Relaxed structures from a DFT study of the asymmetric 48.9° grain boundary (1 -4 0)/(-10 -2 7) (Σ51) in CsCl-type NiAl

They can include metastable forms and reference structures, such as a clean host or a free molecule. Learned potentials proposed many of the starting structures, and made any amorphous part.

A form of the boundary (129 Al and 129 Ni atoms), relaxed in r2SCAN:
258
Lattice="8.5913 0 -0.0086 0 11.8076 -0.0071 3.3877 4.4665 30.673" pbc="T T T"
Ni 1.429 5.891 0.024
Ni 4.296 5.904 0
Al 2.86 1.399 0.362
Al 5.732 1.389 0.358
Al 8.59 1.393 0.363
Ni 1.432 8.669 0.652
Ni 4.291 8.664 0.684
Ni 7.165 8.667 0.667
Al 2.868 4.167 1.06
Al 5.726 4.187 1.064
Al 8.588 4.178 1.07
Ni 4.298 11.447 1.367
Ni 7.164 11.436 1.401
Ni 1.424 11.454 1.384
Al 2.864 6.938 1.731
Al 5.732 6.946 1.736
Al 8.59 6.943 1.742
Ni 1.429 2.424 2.132
Ni 4.313 2.441 2.098
Ni 7.142 2.445 2.113
Al 2.853 9.711 2.409
Al 5.735 9.69 2.407
Al 8.597 9.689 2.41
Ni 1.451 5.22 2.803
Ni 4.294 5.235 2.809
Ni 7.143 5.236 2.807
Al 2.879 0.692 3.11
Al 5.712 0.689 3.115
Al 8.581 0.69 3.124
Ni 7.16 7.949 3.512
Ni 1.468 7.96 3.467
Ni 4.268 7.961 3.474
Al 2.898 3.466 3.816
Al 8.559 3.5 3.826
Al 5.726 3.505 3.866
Ni 4.305 10.732 4.095
Ni 7.171 10.731 4.141
Ni 1.41 10.761 4.14
Al 8.614 6.243 4.542
Al 2.858 6.248 4.628
Al 5.708 6.256 4.573
Ni 1.44 1.741 4.826
Ni 7.119 1.755 4.809
Ni 4.301 1.78 4.921
Al 2.882 9.029 5.236
Al 5.68 9.011 5.187
Al 8.655 8.972 5.172
Ni 1.467 4.467 5.439
Ni 4.317 4.504 5.57
Ni 7.082 4.566 5.696
Al 2.892 11.744 5.782
Al 5.71 11.808 5.83
Al 8.486 11.814 5.942
Ni 7.19 7.293 6.238
Ni 4.26 7.309 6.303
Ni 1.48 7.381 6.402
Al 8.593 2.815 6.504
Ni 7.212 9.986 6.734
Al 5.761 2.702 6.801
Al 2.888 2.887 6.755
Ni 1.446 10.06 6.889
Ni 4.25 10.131 7.059
Al 8.788 5.515 7.205
Ni 1.463 12.793 7.277
Ni 2.821 5.404 7.386
Ni 4.18 12.76 7.545
Al 5.416 5.443 7.559
Al 5.775 8.457 7.859
Al 8.627 8.545 8.241
Ni 7.323 3.944 8.339
Al 2.908 8.304 8.254
Al 6.153 11.334 8.384
Ni 7.215 6.592 8.632
Ni 8.579 11.077 8.658
Al 8.305 1.658 8.789
Ni 4.31 3.416 8.788
Al 2.6 11.083 8.794
Al 1.604 3.902 8.992
Ni 1.279 6.567 9.054
Ni 2.249 1.611 9.36
Al 3.53 5.713 9.632
Ni 4.627 9.901 9.676
Al 4.537 12.815 9.869
Ni 5.82 5.239 10.139
Al 5.55 7.648 10.208
Al 6.387 2.912 10.27
Ni 1.423 9.441 10.265
Al 7.421 9.9 10.446
Al 8.266 5.149 10.504
Ni 6.966 12.32 10.468
Ni 8.029 7.591 10.655
Ni 8.894 2.736 10.847
Al 9.352 11.944 10.849
Ni 2.041 4.717 11.334
Al 1.732 7.159 11.269
Ni 3.075 11.536 11.356
Al 2.659 2.272 11.494
Al 3.554 9.099 11.63
Al 4.524 4.236 11.857
Ni 4.089 6.624 11.851
Al 5.439 11.185 12.006
Ni 5.1 1.804 12.067
Ni 6.032 8.832 12.214
Al 6.496 6.372 12.332
Ni 6.978 3.984 12.414
Al 7.456 13.377 12.588
Ni 7.828 10.958 12.697
Al 8.412 8.518 12.771
Ni 8.84 6.052 12.903
Al 9.324 3.625 13.081
Al 1.673 10.527 13.13
Ni 9.795 12.944 13.124
Ni 2.211 8.099 13.443
Al 2.637 5.673 13.55
Ni 3.144 3.245 13.618
Al 3.575 12.592 13.674
Ni 4.046 10.184 13.797
Al 4.568 7.758 13.975
Ni 5.042 5.329 14.091
Al 5.527 2.921 14.188
Ni 5.956 12.279 14.3
Al 6.435 9.86 14.41
Ni 6.949 7.436 14.519
Al 7.426 5.018 14.659
Ni 7.888 2.598 14.802
Ni 8.858 9.534 14.905
Al 8.356 11.961 14.871
Al 9.311 7.082 15.106
Ni 9.798 4.67 15.274
Al 10.27 14.032 15.324
Ni 2.15 11.586 15.405
Al 2.637 9.174 15.573
Al 3.593 4.294 15.808
Ni 3.09 6.722 15.774
Ni 4.06 13.657 15.877
Al 4.523 11.238 16.02
Ni 5 8.819 16.16
Al 5.513 6.396 16.269
Ni 5.993 3.977 16.379
Al 6.421 13.334 16.491
Ni 6.906 10.927 16.589
Al 7.38 8.497 16.704
Ni 7.902 6.072 16.882
Al 8.373 3.664 17.005
Al 9.312 10.582 17.13
Ni 8.805 13.01 17.061
Ni 9.737 8.157 17.236
Al 10.276 5.728 17.549
Ni 2.153 3.312 17.556
Al 2.625 12.63 17.598
Ni 3.108 10.203 17.776
Al 3.537 7.737 17.908
Ni 4.12 5.297 17.982
Al 4.492 2.879 18.091
Al 5.452 9.883 18.347
Ni 4.97 12.271 18.265
Ni 5.917 7.424 18.465
Ni 6.848 14.452 18.612
Al 6.509 5.071 18.673
Ni 7.86 9.631 18.828
Al 7.424 12.019 18.822
Al 8.395 7.156 19.049
Al 9.289 13.983 19.185
Ni 8.873 4.72 19.323
Ni 9.907 11.538 19.345
Al 10.217 9.096 19.41
Al 2.596 4.311 19.83
Ni 3.055 13.52 19.833
Ni 3.92 8.664 20.024
Ni 4.982 3.935 20.211
Al 4.527 6.355 20.233
Al 3.682 11.106 20.175
Ni 10.525 6.814 20.414
Al 5.561 13.343 20.409
Al 6.398 8.607 20.472
Ni 6.128 11.016 20.54
Al 7.411 3.44 20.81
Ni 7.322 6.354 21.003
Al 8.418 10.543 21.047
Ni 9.699 14.644 21.319
Ni 10.67 9.689 21.626
Al 10.344 12.354 21.687
Al 9.349 5.172 21.885
Ni 7.638 12.84 21.891
Al 3.643 14.597 21.89
Ni 3.369 5.178 22.021
Ni 4.733 9.664 22.047
Al 5.795 4.922 22.295
Ni 4.626 12.312 22.341
Al 3.321 7.711 22.438
Al 9.04 7.952 22.425
Al 6.173 7.798 22.82
Ni 7.769 3.496 23.134
Al 6.532 10.812 23.121
Ni 9.127 10.851 23.294
Ni 10.485 3.463 23.402
Al 3.16 10.74 23.475
Ni 7.698 6.124 23.62
Ni 10.503 6.196 23.79
Ni 4.736 6.269 23.945
Al 9.06 13.368 23.924
Al 6.187 13.553 23.878
Al 3.355 13.441 24.175
Ni 10.468 8.874 24.277
Ni 7.688 8.947 24.376
Ni 4.759 8.963 24.441
Al 3.462 4.442 24.737
Al 6.239 4.448 24.849
Al 9.056 4.511 24.897
Ni 4.866 11.69 24.983
Ni 7.631 11.751 25.109
Ni 10.482 11.788 25.24
Al 9.066 7.227 25.443
Al 6.268 7.245 25.492
Al 3.294 7.283 25.507
Ni 7.648 14.476 25.758
Ni 4.829 14.501 25.871
Ni 10.508 14.515 25.854
Al 3.335 10.013 26.137
Al 6.24 10 26.106
Al 9.091 10.007 26.051
Ni 4.778 5.525 26.538
Ni 10.539 5.494 26.539
Ni 7.643 5.524 26.584
Al 6.222 12.75 26.813
Al 3.389 12.756 26.853
Al 9.05 12.79 26.863
Ni 4.788 8.306 27.167
Ni 7.68 8.295 27.205
Ni 10.48 8.295 27.212
Al 3.367 15.566 27.555
Al 6.237 15.566 27.564
Al 9.07 15.564 27.569
Ni 4.806 11.02 27.872
Ni 7.655 11.02 27.871
Ni 10.497 11.036 27.877
Al 9.096 6.545 28.27
Al 3.351 6.566 28.269
Al 6.213 6.566 28.272
Ni 10.519 13.831 28.547
Ni 4.806 13.811 28.567
Ni 7.636 13.815 28.581
Al 3.359 9.313 28.937
Al 6.216 9.309 28.944
Al 9.084 9.318 28.948
Ni 4.785 4.819 29.278
Ni 7.651 4.808 29.313
Ni 10.524 4.802 29.295
Al 3.36 12.078 29.609
Al 6.222 12.068 29.615
Al 9.081 12.089 29.62
Ni 4.783 7.589 30.012
Ni 7.657 7.592 29.995
Ni 10.517 7.586 30.027
Al 3.359 14.862 30.316
Al 6.216 14.866 30.322
Al 9.089 14.857 30.318
Ni 10.519 10.364 30.655

A form of the boundary (142 Al and 142 Ni atoms), relaxed in r2SCAN:
284
Lattice="8.5913 0 -0.0026 0 11.8076 0.0028 1.6125 -0.3031 33.7131" pbc="T T T"
Ni 0 0 0
Ni 2.859 11.8 0.006
Al 4.296 7.294 0.35
Al 7.165 7.286 0.344
Al 1.427 7.292 0.351
Ni 2.861 2.777 0.696
Ni 5.729 2.777 0.703
Ni 8.592 2.776 0.684
Al 1.429 10.065 1.049
Al 4.296 10.064 1.039
Al 7.161 10.073 1.042
Ni 8.593 5.55 1.416
Ni 2.863 5.563 1.397
Ni 5.728 5.552 1.384
Al 1.428 1.037 1.742
Al 4.296 1.038 1.726
Al 7.162 1.043 1.735
Ni 2.864 8.327 2.111
Ni 5.736 8.337 2.077
Ni 8.584 8.329 2.107
Al 1.429 3.812 2.427
Al 4.292 3.824 2.43
Al 7.167 3.813 2.43
Ni 2.872 11.101 2.774
Ni 5.728 11.115 2.772
Ni 8.577 11.112 2.791
Al 1.435 6.602 3.137
Al 4.308 6.605 3.128
Al 7.148 6.597 3.126
Ni 2.882 2.079 3.458
Ni 5.714 2.073 3.478
Ni 8.584 2.058 3.497
Al 1.419 9.387 3.827
Al 4.317 9.361 3.817
Al 7.151 9.378 3.833
Ni 5.731 4.857 4.144
Ni 2.849 4.882 4.165
Ni 8.611 4.871 4.178
Al 1.442 0.337 4.51
Al 7.145 0.342 4.53
Al 4.287 0.357 4.509
Ni 8.579 7.648 4.827
Ni 2.871 7.63 4.878
Ni 5.739 7.663 4.916
Al 1.469 3.104 5.154
Al 4.313 3.136 5.232
Al 7.12 3.126 5.182
Ni 2.919 10.396 5.493
Ni 5.737 10.409 5.572
Ni 8.508 10.429 5.6
Al 4.316 5.866 5.85
Al 7.158 5.904 5.881
Al 1.361 5.935 6.036
Ni 5.706 1.378 6.238
Ni 8.596 1.397 6.226
Ni 2.851 1.477 6.303
Al 1.466 8.735 6.552
Al 7.221 8.567 6.716
Al 4.335 8.738 6.71
Ni 8.635 4.075 6.751
Ni 2.876 4.145 6.886
Ni 5.696 4.228 7.05
Al 1.462 11.446 7.168
Al 4.219 11.486 7.211
Ni 2.962 6.917 7.47
Al 6.962 11.37 7.497
Ni 5.622 6.836 7.663
Al 7.187 2.505 7.874
Al 4.337 2.413 8.194
Al 1.457 2.596 8.197
Ni 8.653 9.767 8.306
Al 7.572 5.314 8.463
Ni 2.706 9.896 8.548
Ni 8.637 0.664 8.684
Ni 1.438 5.097 8.703
Ni 5.983 9.266 8.661
Al 4.02 5.146 8.834
Al 1.107 7.493 8.794
Ni 2.762 0.676 8.949
Al 3.882 8.095 9.372
Ni 5.962 3.82 9.652
Al 4.853 11.234 9.685
Al 5.981 6.701 10.04
Ni 7.226 10.981 10.144
Al 6.966 1.578 10.212
Ni 2.954 3.303 10.201
Al 7.878 8.648 10.288
Al 1.188 10.84 10.359
Al 8.965 3.825 10.477
Ni 8.485 6.262 10.507
Ni 0.9 1.5 10.697
Al 2.298 5.908 10.906
Ni 1.767 8.412 10.892
Al 3.196 0.949 11.248
Ni 3.449 10.207 11.291
Ni 4.556 5.237 11.385
Ni 4.191 7.741 11.596
Al 5.048 2.893 11.652
Ni 5.547 0.403 11.824
Al 5.88 9.745 11.778
Al 6.951 5.037 12.017
Ni 6.69 7.479 12.131
Ni 7.582 2.704 12.238
Al 7.977 0.228 12.285
Ni 8.444 9.666 12.419
Al 8.975 7.235 12.634
Ni 0.755 4.812 12.715
Al 1.343 2.343 12.811
Ni 1.718 11.646 12.863
Al 2.265 9.199 13.107
Al 3.182 4.335 13.18
Ni 2.664 6.738 13.221
Ni 3.72 1.871 13.449
Al 4.108 11.253 13.51
Al 5.067 6.428 13.629
Ni 4.646 8.869 13.702
Ni 5.575 4.003 13.805
Al 6.081 1.572 13.945
Ni 6.532 10.946 14.017
Al 7.034 8.561 14.224
Ni 7.456 6.114 14.32
Al 7.959 3.687 14.422
Ni 8.456 1.238 14.507
Al 8.925 10.628 14.649
Ni 0.817 8.209 14.835
Ni 1.775 3.352 14.947
Al 1.273 5.77 14.919
Al 2.231 0.887 15.114
Ni 2.704 10.275 15.284
Al 3.197 7.829 15.384
Ni 3.672 5.4 15.452
Al 4.145 2.979 15.59
Ni 4.617 0.538 15.726
Al 5.106 9.918 15.827
Ni 5.581 7.468 15.91
Al 6.037 5.057 16.035
Ni 6.526 2.628 16.132
Al 7.01 0.195 16.244
Ni 7.506 9.589 16.379
Al 7.957 7.152 16.533
Ni 8.425 4.724 16.587
Al 8.919 2.287 16.697
Ni 9.392 -0.147 16.854
Al 1.275 9.226 17.017
Ni 1.769 6.789 17.127
Al 2.236 4.36 17.18
Ni 2.687 1.923 17.335
Al 3.184 11.318 17.47
Ni 3.668 8.884 17.582
Al 4.157 6.456 17.679
Ni 4.613 4.044 17.803
Al 5.088 1.595 17.887
Ni 5.576 10.975 17.988
Al 6.049 8.533 18.124
Al 6.996 3.684 18.33
Ni 6.521 6.113 18.261
Ni 7.49 1.238 18.43
Al 7.962 10.626 18.599
Al 8.921 5.743 18.794
Ni 8.418 8.16 18.766
Ni 9.376 3.304 18.878
Al 1.269 0.884 19.065
Ni 1.737 10.275 19.206
Al 2.234 7.826 19.292
Ni 2.737 5.399 19.394
Al 3.159 2.952 19.49
Ni 3.662 0.566 19.696
Al 4.112 9.941 19.769
Ni 4.619 7.51 19.908
Ni 5.547 2.643 20.011
Al 5.126 5.084 20.084
Al 6.085 0.259 20.204
Ni 6.474 9.642 20.265
Ni 7.53 4.774 20.492
Al 7.011 7.178 20.533
Al 7.928 2.313 20.607
Ni 8.475 -0.133 20.85
Al 8.851 9.169 20.903
Ni 9.439 6.701 20.999
Al 1.218 4.278 21.08
Ni 1.749 1.846 21.294
Al 2.216 11.284 21.429
Ni 2.612 8.808 21.476
Ni 3.503 4.034 21.582
Al 3.242 6.476 21.696
Al 4.314 1.767 21.936
Ni 4.647 11.109 21.889
Ni 6.002 3.771 22.117
Al 5.145 8.62 22.062
Ni 5.637 6.275 22.328
Ni 6.744 1.305 22.423
Al 6.997 10.563 22.465
Ni 8.426 3.1 22.822
Al 7.895 5.604 22.808
Ni 9.293 10.012 23.016
Ni 1.709 5.251 23.207
Al 1.229 7.688 23.237
Al 9.005 0.673 23.355
Al 2.316 2.864 23.425
Ni 7.239 8.209 23.512
Al 3.227 9.935 23.501
Ni 2.968 0.532 23.57
Al 4.213 4.811 23.673
Al 5.34 0.279 24.029
Ni 4.231 7.693 24.062
Al 6.311 3.418 24.342
Ni 7.432 10.837 24.764
Al 9.086 4.02 24.919
Al 6.174 6.366 24.88
Ni 8.756 6.416 25.011
Ni 1.557 10.848 25.03
Ni 4.21 2.246 25.052
Ni 7.487 1.616 25.165
Al 2.622 6.199 25.251
Ni 1.541 1.746 25.408
Al 8.736 8.917 25.516
Al 5.856 9.099 25.52
Al 3.006 9.008 25.84
Ni 4.571 4.676 26.051
Al 3.231 0.142 26.216
Ni 7.231 4.595 26.244
Al 5.974 0.027 26.503
Al 8.731 0.066 26.545
Ni 4.497 7.284 26.664
Ni 7.317 7.368 26.828
Al 5.858 2.774 27.004
Al 2.973 2.946 26.998
Ni 1.558 7.437 26.962
Al 8.728 2.778 27.162
Ni 7.342 10.036 27.41
Ni 1.598 10.116 27.488
Ni 4.487 10.134 27.476
Al 8.832 5.578 27.678
Al 3.036 5.609 27.832
Al 5.878 5.646 27.863
Ni 1.685 1.084 28.113
Ni 4.457 1.103 28.141
Ni 7.274 1.117 28.221
Al 3.073 8.386 28.532
Al 5.88 8.377 28.482
Al 8.725 8.409 28.56
Ni 4.455 3.85 28.797
Ni 7.322 3.883 28.836
Ni 1.614 3.865 28.886
Al 3.048 11.17 29.183
Al 5.906 11.156 29.205
Al 8.751 11.176 29.204
Ni 1.582 6.642 29.536
Ni 7.344 6.631 29.549
Ni 4.462 6.655 29.57
Al 3.042 2.134 29.88
Al 8.774 2.126 29.887
Al 5.877 2.151 29.896
Ni 4.48 9.44 30.236
Ni 1.609 9.454 30.217
Ni 7.311 9.433 30.256
Al 3.045 4.915 30.588
Al 5.885 4.908 30.586
Al 8.759 4.911 30.576
Ni 1.617 0.4 30.923
Ni 4.465 0.397 30.942
Ni 7.321 0.412 30.939
Al 3.026 7.699 31.284
Al 5.902 7.688 31.283
Al 8.764 7.7 31.287
Ni 1.609 3.183 31.607
Ni 4.457 3.175 31.637
Ni 7.33 3.186 31.603
Al 3.032 10.47 31.978
Al 5.898 10.475 31.988
Al 8.765 10.476 31.972
Ni 7.331 5.95 32.317
Ni 1.6 5.963 32.297
Ni 4.465 5.961 32.33
Al 3.032 1.44 32.672
Al 5.897 1.448 32.675
Al 8.764 1.447 32.665
Ni 1.601 8.736 33.03
Ni 4.464 8.735 33.01
Ni 7.332 8.736 33.017
Al 3.028 4.227 33.369
Al 5.897 4.218 33.364
Al 8.767 4.221 33.363
Ni 7.335 -0.287 33.707

A form of the boundary (129 Al and 129 Ni atoms), relaxed in r2SCAN:
258
Lattice="8.5913 0 0.0001 0 11.8076 -0.0082 3.6767 5.6185 30.6535" pbc="T T T"
Ni 1.434 5.9 0.031
Ni 4.296 5.904 0
Al 2.86 1.376 0.344
Al 5.729 1.372 0.309
Al 8.596 1.37 0.331
Ni 1.419 8.707 0.733
Ni 7.164 8.714 0.728
Ni 4.3 8.696 0.758
Al 2.865 4.131 1.01
Al 5.72 4.148 1.003
Al 8.603 4.138 1.01
Ni 1.411 11.471 1.436
Ni 4.316 11.473 1.409
Ni 7.155 11.475 1.425
Al 2.863 6.948 1.741
Al 5.747 6.952 1.731
Al 8.568 6.952 1.736
Ni 7.146 2.41 2.046
Ni 1.423 2.383 2.111
Ni 4.325 2.405 2.057
Al 5.748 9.726 2.462
Al 8.576 9.748 2.48
Al 2.852 9.758 2.465
Ni 1.447 5.188 2.74
Ni 4.289 5.194 2.737
Ni 7.165 5.163 2.696
Al 2.882 0.681 3.153
Al 5.728 0.715 3.173
Al 8.562 0.698 3.184
Ni 1.403 8.012 3.426
Ni 4.3 7.975 3.453
Ni 7.167 8.036 3.564
Al 2.923 3.425 3.755
Al 5.752 3.456 3.835
Al 8.544 3.454 3.788
Ni 4.373 10.757 4.153
Ni 7.156 10.767 4.249
Ni 1.325 10.782 4.275
Al 5.77 6.173 4.398
Al 8.575 6.237 4.437
Al 2.773 6.257 4.553
Ni 1.448 1.743 4.849
Ni 7.123 1.738 4.938
Ni 4.305 1.813 4.984
Al 2.887 9.063 5.142
Ni 1.501 4.429 5.321
Al 8.625 8.935 5.407
Al 5.708 9.043 5.365
Ni 4.335 4.487 5.494
Ni 7.112 4.527 5.678
Al 2.928 11.759 5.821
Ni 4.344 7.169 5.935
Al 5.66 11.795 5.97
Ni 7.069 7.178 6.175
Al 8.398 11.757 6.171
Al 8.671 2.914 6.484
Al 2.92 2.999 6.837
Ni 1.545 10.134 6.913
Al 5.808 2.76 6.95
Al 9.067 5.759 6.973
Ni 4.226 10.12 7.217
Ni 2.884 5.486 7.279
Ni 1.52 12.871 7.303
Al 5.481 5.523 7.431
Al 2.67 7.917 7.423
Ni 4.118 12.853 7.566
Ni 5.271 7.982 7.938
Al 6.727 9.947 7.881
Ni 6.517 12.378 8.105
Ni 7.547 4.35 8.307
Al 7.48 7.108 8.516
Ni 8.695 11.359 8.714
Al 8.44 2.007 8.805
Al 9.406 9.09 8.926
Ni 4.321 3.864 8.994
Al 1.733 4.267 9.035
Al 2.685 11.282 8.959
Ni 1.314 6.701 9.064
Ni 2.394 1.964 9.297
Al 3.708 6.338 9.456
Ni 3.329 8.891 9.478
Ni 5.12 10.808 9.703
Al 4.77 13.262 9.768
Ni 6.011 5.87 9.982
Al 5.673 8.399 10.149
Al 6.529 3.453 10.249
Al 7.532 10.422 10.535
Ni 7.093 12.81 10.501
Al 8.412 5.537 10.625
Ni 8.104 7.968 10.675
Ni 9.011 3.176 10.823
Al 9.505 12.534 10.9
Ni 1.43 10.177 10.997
Al 1.881 7.735 11.18
Ni 2.227 5.301 11.266
Al 2.832 2.867 11.376
Ni 3.272 12.198 11.426
Al 3.784 9.795 11.642
Ni 4.21 7.275 11.74
Al 4.66 4.858 11.76
Ni 5.201 2.404 12.01
Al 5.631 11.786 12.092
Al 6.587 6.921 12.3
Ni 6.177 9.37 12.271
Ni 7.061 4.51 12.417
Al 7.582 13.913 12.581
Ni 8.056 11.499 12.694
Al 8.562 9.077 12.792
Ni 8.976 6.636 12.879
Al 9.459 4.203 13.011
Ni 9.963 13.586 13.13
Al 1.863 11.161 13.234
Ni 2.339 8.729 13.372
Ni 3.269 3.846 13.547
Al 2.777 6.277 13.475
Al 3.741 13.204 13.696
Al 4.699 8.338 13.949
Ni 4.236 10.778 13.851
Ni 5.163 5.895 14.034
Al 5.648 3.485 14.165
Ni 6.13 12.867 14.315
Al 6.622 10.447 14.431
Ni 7.092 8.011 14.503
Al 7.554 5.581 14.612
Ni 8.041 3.164 14.759
Al 8.538 12.541 14.885
Ni 9.013 10.119 14.96
Al 9.474 7.668 15.085
Ni 9.933 5.237 15.197
Al 1.839 14.606 15.32
Ni 2.336 12.168 15.461
Al 2.794 9.737 15.572
Ni 3.255 7.286 15.697
Al 3.731 4.863 15.772
Ni 4.228 14.241 15.898
Al 4.714 11.824 16.045
Al 5.646 6.958 16.226
Ni 5.176 9.394 16.154
Ni 6.138 4.538 16.342
Al 6.62 13.92 16.493
Ni 7.106 11.509 16.623
Al 7.569 9.067 16.708
Ni 8.032 6.627 16.806
Al 8.527 4.201 16.961
Ni 8.999 13.559 17.111
Al 9.491 11.128 17.183
Ni 9.93 8.676 17.285
Al 10.405 6.244 17.423
Ni 2.306 3.819 17.528
Al 2.809 13.202 17.646
Ni 3.292 10.769 17.778
Al 3.706 8.328 17.865
Ni 4.213 5.905 17.963
Al 4.687 3.492 18.077
Ni 5.208 12.895 18.24
Ni 6.091 8.035 18.386
Al 5.681 10.484 18.357
Al 6.637 5.619 18.565
Ni 7.068 15.001 18.647
Ni 8.059 10.129 18.918
Al 7.608 12.547 18.897
Al 8.484 7.61 19.015
Ni 8.996 5.207 19.231
Al 9.436 14.538 19.281
Ni 10.041 12.104 19.391
Al 10.387 9.67 19.477
Ni 10.839 7.228 19.66
Al 2.764 4.871 19.757
Ni 3.257 14.229 19.834
Ni 4.164 9.437 19.982
Al 3.857 11.868 20.032
Al 4.736 6.983 20.122
Ni 5.175 4.595 20.156
Al 5.739 13.952 20.408
Al 6.595 9.006 20.508
Ni 6.257 11.535 20.675
Al 7.499 4.143 20.889
Ni 7.149 6.597 20.954
Ni 8.94 8.514 21.179
Al 8.56 11.066 21.201
Ni 9.874 15.441 21.361
Ni 10.955 10.704 21.594
Al 10.535 13.138 21.622
Al 9.584 6.123 21.698
Al 2.862 8.315 21.731
Ni 7.948 13.541 21.663
Ni 3.573 6.046 21.943
Al 3.828 15.398 21.853
Al 4.789 10.297 22.141
Ni 4.722 13.055 22.35
Ni 5.752 5.027 22.552
Ni 6.998 9.423 22.72
Al 5.542 7.458 22.776
Ni 8.15 4.552 23.091
Al 9.598 9.488 23.234
Al 6.787 11.882 23.226
Ni 10.748 4.534 23.354
Ni 8.042 7.285 23.44
Ni 9.385 11.919 23.379
Ni 10.724 7.27 23.744
Al 3.201 11.645 23.684
Al 6.46 14.645 23.707
Al 9.348 14.406 23.82
Al 3.597 14.491 24.173
Al 3.87 5.647 24.486
Ni 5.199 10.227 24.482
Al 6.608 5.61 24.688
Ni 7.924 10.236 24.722
Al 9.34 5.646 24.836
Ni 5.156 12.878 24.979
Ni 7.934 12.918 25.163
Al 6.56 8.362 25.293
Al 3.644 8.47 25.251
Ni 10.767 12.976 25.337
Al 9.381 8.342 25.515
Ni 7.963 15.592 25.674
Ni 5.145 15.667 25.719
Ni 10.82 15.662 25.808
Al 9.495 11.148 26.105
Al 3.693 11.168 26.221
Al 6.499 11.232 26.259
Ni 5.112 6.638 26.408
Ni 10.944 6.623 26.382
Ni 7.895 6.648 26.504
Al 6.517 13.949 26.823
Al 3.725 13.95 26.869
Al 9.346 13.98 26.902
Ni 5.101 9.369 27.093
Ni 7.969 9.43 27.204
Ni 10.865 9.393 27.232
Al 3.706 16.706 27.473
Al 6.54 16.689 27.484
Al 9.386 16.724 27.504
Ni 7.979 12.211 27.92
Ni 10.821 12.217 27.918
Ni 5.104 12.242 27.961
Al 9.417 7.647 28.192
Al 3.692 7.657 28.177
Al 6.52 7.679 28.196
Ni 10.845 15.022 28.546
Ni 5.123 14.995 28.612
Ni 7.944 15 28.601
Al 3.7 10.453 28.921
Al 6.522 10.453 28.926
Al 9.405 10.457 28.916
Ni 5.113 5.93 29.232
Ni 7.952 5.932 29.248
Ni 10.857 5.934 29.221
Al 3.665 13.267 29.648
Al 9.403 13.273 29.647
Al 6.548 13.257 29.655
Ni 5.104 8.691 29.929
Ni 7.969 8.709 29.899
Ni 10.849 8.698 29.924
Al 3.673 16.035 30.326
Al 6.539 16.032 30.348
Al 9.408 16.029 30.314
Ni 10.834 11.505 30.626
